Relaxed point defects in TiZn7Mg24S32 (Pm-3m)

Each is one defect in a periodic cell, named by the atoms that it adds and removes. Nearby atoms may have rearranged, and its site needn't be the most stable one. Unless it was free, the lattice is the bulk crystal's, which may come from another functional.

One interstitial H atom (HMg24S32TiZn7, net moment 1 μB), relaxed in PBEsol with the lattice free:
65
Lattice="-10.3405 0.0082 -0.0082 0.0082 -10.3419 0.0092 0.0082 -0.0091 10.3419" pbc="T T T"
Ti -10.307 -10.305 0.016
S -7.82 -10.294 0.005
Zn -5.148 -10.336 0.047
S -2.462 -10.308 0.019
S -10.315 -7.798 0.009
S -5.14 -7.813 0.009
Mg -7.723 -7.691 0.012
Mg -2.559 -7.718 0.015
Zn -5.081 -5.211 0.002
Zn -10.29 -5.122 0.033
S -2.474 -5.142 0.009
Mg -7.72 -2.566 0.007
Mg -2.586 -2.564 0.01
S -10.329 -2.466 -0.001
S -5.152 -5.129 2.31
S -10.321 -10.296 2.52
S -5.143 -10.286 2.506
S 0.005 -5.14 2.514
Mg -7.712 -10.304 2.619
Mg -2.578 -10.307 2.618
Mg -10.314 -7.699 2.602
S -7.733 -7.72 2.59
Mg -5.152 -7.7 2.576
S -2.562 -7.721 2.601
Mg -7.725 -5.127 2.6
Mg -2.58 -5.129 2.576
Mg -10.317 -2.56 2.605
Mg -5.154 -2.556 2.6
S -7.739 -2.538 2.582
S -2.564 -2.546 2.59
H -5.619 -4.644 4.689
Zn -10.282 -10.33 5.176
S -7.812 -10.285 5.185
S -2.466 -10.306 5.195
S -5.139 -7.861 5.186
S -10.314 -7.806 5.185
Mg -2.496 -7.78 5.174
Mg -7.752 -7.699 5.174
Zn -10.315 -5.189 5.234
S -8.005 -5.128 5.172
S -2.42 -5.142 5.187
Mg -7.725 -2.556 5.172
Mg -2.58 -2.531 5.174
S 0.005 -2.469 5.184
S -5.152 -2.266 5.173
Zn -5.073 -10.299 5.265
Zn -4.745 -5.538 5.582
Mg -7.715 -10.31 7.745
Mg -7.752 -5.129 7.744
Mg -10.314 -2.557 7.744
Mg -5.152 -2.531 7.745
Mg -2.551 -10.312 7.771
Mg -5.152 -7.781 7.826
Mg -10.311 -7.72 7.765
S -7.721 -7.722 7.766
S -2.565 -7.72 7.765
Mg -2.496 -5.129 7.824
S -2.562 -2.557 7.765
S -7.733 -2.546 7.765
S -10.307 -10.306 7.852
S -5.132 -10.307 7.867
S -10.314 -5.141 7.851
S -5.139 -5.141 7.906
S -7.812 -5.14 10.33
S -5.143 -2.462 10.33
